Relaxed surfaces of Mn6Mo2Si2B3 (Pmmn)

Miller indices refer to the conventional cell with roughly a = 3.0 Å, b = 15.4 Å, c = 6.2 Å. A slab's termination, or an adsorbate's site, needn't be the most stable one. Unless it was free, the lattice is the bulk crystal's, which may come from another functional.

A (001) slab (12 B, 24 Mn, 8 Mo and 8 Si atoms, net moment 5.4 μB), relaxed in RPBE with the first 34 atoms held:
52
Lattice="3.0737 0 0 0 15.4898 0 0 0 26.1002" pbc="T T F"
Si 2.305 9.641 6.268
Si 2.305 13.594 6.268
Mn 2.305 3.872 6.362
Si 0.768 1.979 6.475
Si 0.768 5.765 6.475
Mn 0.768 11.617 6.807
Mn 0.768 8.195 7.676
Mn 0.768 15.04 7.676
Mn 0.768 3.872 8.283
Mo 2.305 1.76 8.545
Mo 2.305 5.985 8.545
Mn 2.305 10.295 8.557
Mn 2.305 12.939 8.557
B 0.768 11.617 9.184
B 2.305 8.199 9.285
B 2.305 15.036 9.285
B 0.768 0.454 9.747
B 0.768 7.291 9.747
B 2.305 3.872 9.847
Mn 0.768 2.541 10.454
Mn 0.768 5.204 10.454
Mo 0.768 9.487 10.474
Mo 0.768 13.747 10.474
Mn 2.305 11.617 10.798
Mn 2.305 0.457 11.382
Mn 2.305 7.288 11.382
Mn 2.305 3.872 12.218
Si 2.305 9.682 12.505
Si 2.305 13.553 12.505
Si 0.768 1.937 12.704
Si 0.768 5.808 12.704
Mn 0.768 11.617 12.991
Mn 0.768 8.201 13.827
Mn 0.768 15.033 13.827
Mn 0.768 3.872 14.421
Mo 2.305 1.737 14.734
Mo 2.305 6.008 14.734
Mn 2.305 10.329 14.775
Mn 2.305 12.906 14.775
B 2.305 8.217 15.468
B 0.768 11.617 15.475
B 2.305 15.018 15.468
B 0.768 0.458 15.915
B 2.305 3.872 15.94
B 0.768 7.287 15.915
Mo 0.768 9.484 16.613
Mo 0.768 13.751 16.613
Mn 0.768 2.548 16.793
Mn 0.768 5.197 16.793
Mn 2.305 11.617 17.171
Mn 2.305 0.379 17.519
Mn 2.305 7.366 17.519

A (001) slab with N added as an adsorbate (24 B, 48 Mn, 16 Mo, 1 N and 16 Si atoms, net moment 11.4 μB), relaxed in RPBE with the first 68 atoms held:
105
Lattice="6.1475 0 0 0 15.4898 0 0 0 26.1002" pbc="T T F"
Si 2.305 9.641 6.268
Si 5.379 9.641 6.268
Si 2.305 13.594 6.268
Si 5.379 13.594 6.268
Mn 2.305 3.872 6.362
Mn 5.379 3.872 6.362
Si 0.768 1.979 6.475
Si 3.842 1.979 6.475
Si 0.768 5.765 6.475
Si 3.842 5.765 6.475
Mn 0.768 11.617 6.807
Mn 3.842 11.617 6.807
Mn 0.768 8.195 7.676
Mn 3.842 8.195 7.676
Mn 0.768 15.04 7.676
Mn 3.842 15.04 7.676
Mn 0.768 3.872 8.283
Mn 3.842 3.872 8.283
Mo 2.305 1.76 8.545
Mo 5.379 1.76 8.545
Mo 2.305 5.985 8.545
Mo 5.379 5.985 8.545
Mn 2.305 10.295 8.557
Mn 5.379 10.295 8.557
Mn 2.305 12.939 8.557
Mn 5.379 12.939 8.557
B 0.768 11.617 9.184
B 3.842 11.617 9.184
B 2.305 8.199 9.285
B 5.379 8.199 9.285
B 2.305 15.036 9.285
B 5.379 15.036 9.285
B 0.768 0.454 9.747
B 3.842 0.454 9.747
B 0.768 7.291 9.747
B 3.842 7.291 9.747
B 2.305 3.872 9.847
B 5.379 3.872 9.847
Mn 0.768 2.541 10.454
Mn 3.842 2.541 10.454
Mn 0.768 5.204 10.454
Mn 3.842 5.204 10.454
Mo 0.768 9.487 10.474
Mo 3.842 9.487 10.474
Mo 0.768 13.747 10.474
Mo 3.842 13.747 10.474
Mn 2.305 11.617 10.798
Mn 5.379 11.617 10.798
Mn 2.305 0.457 11.382
Mn 5.379 0.457 11.382
Mn 2.305 7.288 11.382
Mn 5.379 7.288 11.382
Mn 2.305 3.872 12.218
Mn 5.379 3.872 12.218
Si 2.305 9.682 12.505
Si 5.379 9.682 12.505
Si 2.305 13.553 12.505
Si 5.379 13.553 12.505
Si 0.768 1.937 12.704
Si 3.842 1.937 12.704
Si 0.768 5.808 12.704
Si 3.842 5.808 12.704
Mn 0.768 11.617 12.991
Mn 3.842 11.617 12.991
Mn 0.768 8.201 13.827
Mn 3.842 8.201 13.827
Mn 0.768 15.033 13.827
Mn 3.842 15.033 13.827
Mn 0.758 3.868 14.421
Mn 3.852 3.868 14.421
Mo 2.305 1.735 14.73
Mo 5.379 1.734 14.732
Mo 2.305 6.007 14.734
Mo 5.379 6.007 14.733
Mn 2.305 10.303 14.758
Mn 5.379 10.33 14.761
Mn 2.305 12.912 14.789
Mn 5.379 12.914 14.777
B 2.305 8.196 15.43
B 5.379 8.215 15.472
B 0.773 11.591 15.473
B 3.838 11.591 15.473
B 2.305 15.023 15.472
B 5.379 15.016 15.467
B 0.77 0.457 15.913
B 3.84 0.457 15.913
B 2.305 3.861 15.926
B 5.379 3.874 15.947
B 0.762 7.292 15.917
B 3.849 7.292 15.917
Mo 0.772 13.747 16.621
Mo 3.838 13.747 16.621
Mo 0.817 9.471 16.687
Mo 3.793 9.471 16.687
Mn 0.768 2.547 16.797
Mn 3.842 2.547 16.797
Mn 0.782 5.19 16.781
Mn 3.828 5.19 16.781
Mn 2.305 11.649 17.107
Mn 5.379 11.628 17.128
Mn 2.305 0.39 17.528
Mn 5.379 0.382 17.517
Mn 2.305 7.324 17.533
Mn 5.379 7.322 17.522
N 2.305 9.902 17.933

A (001) slab (24 B, 48 Mn, 16 Mo and 16 Si atoms, net moment 10.9 μB), relaxed in RPBE with the first 68 atoms held:
104
Lattice="6.1475 0 0 0 15.4898 0 0 0 26.1002" pbc="T T F"
Si 2.305 9.641 6.268
Si 5.379 9.641 6.268
Si 2.305 13.594 6.268
Si 5.379 13.594 6.268
Mn 2.305 3.872 6.362
Mn 5.379 3.872 6.362
Si 0.768 1.979 6.475
Si 3.842 1.979 6.475
Si 0.768 5.765 6.475
Si 3.842 5.765 6.475
Mn 0.768 11.617 6.807
Mn 3.842 11.617 6.807
Mn 0.768 8.195 7.676
Mn 3.842 8.195 7.676
Mn 0.768 15.04 7.676
Mn 3.842 15.04 7.676
Mn 0.768 3.872 8.283
Mn 3.842 3.872 8.283
Mo 2.305 1.76 8.545
Mo 5.379 1.76 8.545
Mo 2.305 5.985 8.545
Mo 5.379 5.985 8.545
Mn 2.305 10.295 8.557
Mn 5.379 10.295 8.557
Mn 2.305 12.939 8.557
Mn 5.379 12.939 8.557
B 0.768 11.617 9.184
B 3.842 11.617 9.184
B 2.305 8.199 9.285
B 5.379 8.199 9.285
B 2.305 15.036 9.285
B 5.379 15.036 9.285
B 0.768 0.454 9.747
B 3.842 0.454 9.747
B 0.768 7.291 9.747
B 3.842 7.291 9.747
B 2.305 3.872 9.847
B 5.379 3.872 9.847
Mn 0.768 2.541 10.454
Mn 3.842 2.541 10.454
Mn 0.768 5.204 10.454
Mn 3.842 5.204 10.454
Mo 0.768 9.487 10.474
Mo 3.842 9.487 10.474
Mo 0.768 13.747 10.474
Mo 3.842 13.747 10.474
Mn 2.305 11.617 10.798
Mn 5.379 11.617 10.798
Mn 2.305 0.457 11.382
Mn 5.379 0.457 11.382
Mn 2.305 7.288 11.382
Mn 5.379 7.288 11.382
Mn 2.305 3.872 12.218
Mn 5.379 3.872 12.218
Si 2.305 9.682 12.505
Si 5.379 9.682 12.505
Si 2.305 13.553 12.505
Si 5.379 13.553 12.505
Si 0.768 1.937 12.704
Si 3.842 1.937 12.704
Si 0.768 5.808 12.704
Si 3.842 5.808 12.704
Mn 0.768 11.617 12.991
Mn 3.842 11.617 12.991
Mn 0.768 8.201 13.827
Mn 3.842 8.201 13.827
Mn 0.768 15.033 13.827
Mn 3.842 15.033 13.827
Mn 0.764 3.873 14.421
Mn 3.846 3.873 14.421
Mo 2.305 1.737 14.733
Mo 5.379 1.735 14.735
Mo 2.305 6.008 14.734
Mo 5.379 6.009 14.735
Mn 2.305 10.329 14.775
Mn 5.379 10.329 14.775
Mn 2.305 12.906 14.774
Mn 5.379 12.906 14.774
B 2.305 8.217 15.469
B 5.379 8.218 15.469
B 0.769 11.618 15.474
B 3.842 11.618 15.474
B 2.305 15.018 15.469
B 5.379 15.017 15.47
B 0.769 0.457 15.915
B 3.842 0.457 15.915
B 2.305 3.873 15.937
B 5.379 3.872 15.942
B 0.769 7.288 15.915
B 3.842 7.288 15.915
Mo 0.769 9.485 16.613
Mo 3.842 9.485 16.613
Mo 0.768 13.75 16.613
Mo 3.842 13.75 16.613
Mn 0.77 2.549 16.792
Mn 3.841 2.549 16.792
Mn 0.77 5.196 16.793
Mn 3.841 5.196 16.793
Mn 2.305 11.617 17.169
Mn 5.379 11.618 17.17
Mn 2.305 0.38 17.52
Mn 5.379 0.379 17.521
Mn 2.305 7.365 17.519
Mn 5.379 7.366 17.521
